Relaxed structures: I4/mmm In(101) on P-3m1 Ta2C(0001)

12 cells of In(101) on 13 of Ta2C(0001), with [13-1] along [7-5-20]; the film is strained by −2.4% and −3.0% in the plane and +4.4% along its normal. The learned potential PET-MAD placed the film on the substrate, for up to three pairs of terminations. DFT then relaxed up to 6 Å on each side of the interface, with the rest of the substrate held and the rest of the film rigid, and the same atoms of each slab alone.

The interface (C39In60Ta78), relaxed in r2SCAN+rVV10:
177
Lattice="-3.1026 10.7478 0 -7.7565 -8.0609 0 0 0 40.32" pbc="T T F"
Ta -7.755 -4.474 7.228
Ta -4.653 -4.474 7.228
Ta -9.307 -1.787 7.228
Ta -6.204 -1.787 7.228
Ta -3.101 -1.787 7.228
Ta -7.755 0.9 7.228
Ta -4.653 0.9 7.228
Ta -1.55 0.9 7.228
Ta -9.307 3.587 7.228
Ta -6.204 3.587 7.228
Ta -3.101 3.587 7.228
Ta -4.653 6.274 7.228
Ta -3.101 8.961 7.228
C -7.752 -8.056 8.495
C -6.201 -5.37 8.495
C -7.752 -2.683 8.495
C -4.649 -2.683 8.495
C -9.303 0.004 8.495
C -6.201 0.004 8.495
C -3.098 0.004 8.495
C -7.752 2.691 8.495
C -4.649 2.691 8.495
C -1.547 2.691 8.495
C -6.201 5.378 8.495
C -3.098 5.378 8.495
C -4.649 8.065 8.495
Ta -7.752 -6.266 9.74
Ta -6.2 -3.579 9.74
Ta -7.752 -0.892 9.74
Ta -4.649 -0.892 9.74
Ta -1.546 -0.892 9.74
Ta -9.303 1.795 9.74
Ta -6.2 1.795 9.74
Ta -3.098 1.795 9.74
Ta -7.752 4.482 9.74
Ta -4.649 4.482 9.74
Ta -1.546 4.482 9.74
Ta -6.2 7.169 9.74
Ta -3.098 7.169 9.74
Ta -7.757 -4.478 12.156
Ta -4.654 -4.478 12.156
Ta -9.308 -1.791 12.156
Ta -6.205 -1.791 12.156
Ta -3.103 -1.791 12.156
Ta -7.757 0.896 12.156
Ta -4.654 0.896 12.156
Ta -1.551 0.896 12.156
Ta -9.308 3.583 12.156
Ta -6.205 3.583 12.156
Ta -3.103 3.583 12.156
Ta -4.654 6.269 12.156
Ta -3.103 8.957 12.156
C -6.205 -5.374 13.408
C -7.757 -2.687 13.408
C -4.654 -2.687 13.408
C -9.308 0 13.408
C -6.205 0 13.408
C -3.103 0 13.408
C 0 0 13.408
C -7.757 2.687 13.408
C -4.654 2.687 13.408
C -1.551 2.687 13.408
C -6.205 5.374 13.408
C -3.103 5.374 13.408
C -4.654 8.061 13.408
Ta -7.757 -6.269 14.66
Ta -6.205 -3.583 14.66
Ta -7.757 -0.896 14.66
Ta -4.654 -0.896 14.66
Ta -1.551 -0.896 14.66
Ta -9.308 1.791 14.66
Ta -6.205 1.791 14.66
Ta -3.103 1.791 14.66
Ta -7.757 4.478 14.66
Ta -4.654 4.478 14.66
Ta -1.551 4.478 14.66
Ta -6.205 7.165 14.66
Ta -3.103 7.165 14.66
Ta -7.759 -4.488 17.107
Ta -4.657 -4.488 17.108
Ta -9.311 -1.803 17.105
Ta -6.21 -1.799 17.106
Ta -3.111 -1.801 17.103
Ta -7.758 0.884 17.105
Ta -4.655 0.886 17.106
Ta -1.554 0.89 17.102
Ta -9.307 3.576 17.105
Ta -6.209 3.571 17.105
Ta -3.106 3.575 17.104
Ta -4.663 6.259 17.103
Ta -3.106 8.946 17.092
C -7.754 -8.058 18.33
C -6.204 -5.377 18.349
C -7.76 -2.69 18.346
C -4.657 -2.689 18.348
C -9.306 -0.01 18.33
C -6.207 -0.006 18.349
C -4.654 2.683 18.346
C -1.549 2.683 18.348
C -6.207 5.372 18.349
C -4.665 8.057 18.327
C -3.092 -0.008 18.355
C -7.766 2.674 18.357
C -3.106 5.382 18.353
Ta -7.745 -6.278 19.599
Ta -6.207 -3.582 19.587
Ta -7.766 -0.899 19.599
Ta -4.655 -0.897 19.59
Ta -1.525 -0.906 19.565
Ta -9.324 1.771 19.571
Ta -6.199 1.788 19.589
Ta -3.096 1.791 19.586
Ta -7.748 4.476 19.59
Ta -4.653 4.476 19.587
Ta -1.552 4.475 19.588
Ta -6.202 7.172 19.602
Ta -3.112 7.188 19.567
In -4.68 -4.507 22.01
In -7.789 -4.446 22.011
In -6.178 -1.775 22.014
In -2.971 -1.778 21.987
In -9.396 -1.651 21.983
In -1.504 0.815 21.989
In -7.843 0.916 21.998
In -4.653 0.906 21.995
In -9.373 3.466 21.984
In -6.194 3.605 22.006
In -3.102 3.593 21.997
In -4.603 6.362 21.999
In -1.683 -1.314 24.733
In -9.444 2.191 24.746
In -5.654 -5.42 24.779
In -7.965 -3.134 24.786
In -4.789 -2.29 24.784
In -7.123 0.003 24.825
In -0.954 1.754 24.831
In -2.543 7.15 24.757
In -4.07 0.875 24.912
In -6.382 3.173 24.918
In -3.272 3.962 24.924
In -5.582 6.246 24.871
In -6.787 -6.718 27.627
In -6.011 -3.583 27.627
In -2.909 -2.688 27.627
In -8.338 -1.344 27.627
In -5.236 -0.448 27.627
In -2.133 0.447 27.627
In -7.563 1.791 27.627
In -4.46 2.686 27.627
In -1.357 3.582 27.627
In -6.787 4.925 27.627
In -3.684 5.821 27.627
In -2.909 8.956 27.627
In -7.286 -4.916 30.401
In -4.183 -4.02 30.401
In -6.51 -1.781 30.401
In -3.408 -0.886 30.401
In -0.305 0.01 30.401
In -8.837 0.458 30.401
In -5.735 1.354 30.401
In -2.632 2.249 30.401
In -8.062 3.593 30.401
In -4.959 4.488 30.401
In -1.856 5.384 30.401
In -4.183 7.623 30.401
In -5.458 -5.341 33.181
In -7.785 -3.102 33.181
In -4.683 -2.206 33.181
In -1.58 -1.311 33.181
In -7.01 0.033 33.181
In -3.907 0.928 33.181
In -0.804 1.824 33.181
In -9.337 2.272 33.181
In -6.234 3.167 33.181
In -3.131 4.063 33.181
In -5.458 6.302 33.181
In -2.356 7.198 33.181

The strained slab of I4/mmm In(101) alone (In60), relaxed in r2SCAN+rVV10:
60
Lattice="-3.1026 10.7478 0 -7.7565 -8.0609 0 0 0 25.6" pbc="T T F"
In -7.437 -4.789 7.166
In -4.335 -3.898 7.167
In -6.659 -1.655 7.166
In -3.558 -0.764 7.168
In -0.459 0.137 7.165
In -8.986 0.586 7.166
In -5.881 1.478 7.164
In -2.783 2.378 7.165
In -8.214 3.717 7.167
In -5.111 4.613 7.167
In -2.005 5.513 7.169
In -4.334 7.747 7.167
In -5.605 -5.236 9.98
In -7.931 -2.996 9.98
In -4.829 -2.102 9.98
In -1.726 -1.202 9.98
In -7.156 0.139 9.978
In -4.056 1.034 9.978
In -0.949 1.929 9.979
In -9.481 2.375 9.979
In -6.379 3.277 9.978
In -3.276 4.165 9.979
In -5.604 6.411 9.98
In -2.504 7.302 9.98
In -6.904 -6.572 12.796
In -6.128 -3.438 12.796
In -3.025 -2.542 12.796
In -8.455 -1.199 12.796
In -5.352 -0.303 12.796
In -2.25 0.593 12.796
In -7.679 1.936 12.796
In -4.577 2.832 12.796
In -1.474 3.727 12.796
In -6.904 5.071 12.796
In -3.801 5.967 12.796
In -3.025 9.101 12.796
In -7.403 -4.771 15.571
In -4.3 -3.875 15.571
In -6.627 -1.636 15.571
In -3.524 -0.74 15.571
In -0.422 0.155 15.571
In -8.954 0.603 15.571
In -5.851 1.499 15.571
In -2.749 2.395 15.571
In -8.178 3.738 15.571
In -5.076 4.634 15.571
In -1.973 5.529 15.571
In -4.3 7.769 15.571
In -5.575 -5.196 18.35
In -7.902 -2.957 18.35
In -4.799 -2.061 18.35
In -1.697 -1.165 18.35
In -7.126 0.178 18.35
In -4.024 1.074 18.35
In -0.921 1.969 18.35
In -9.453 2.417 18.35
In -6.351 3.313 18.35
In -3.248 4.208 18.35
In -5.575 6.448 18.35
In -2.472 7.343 18.35
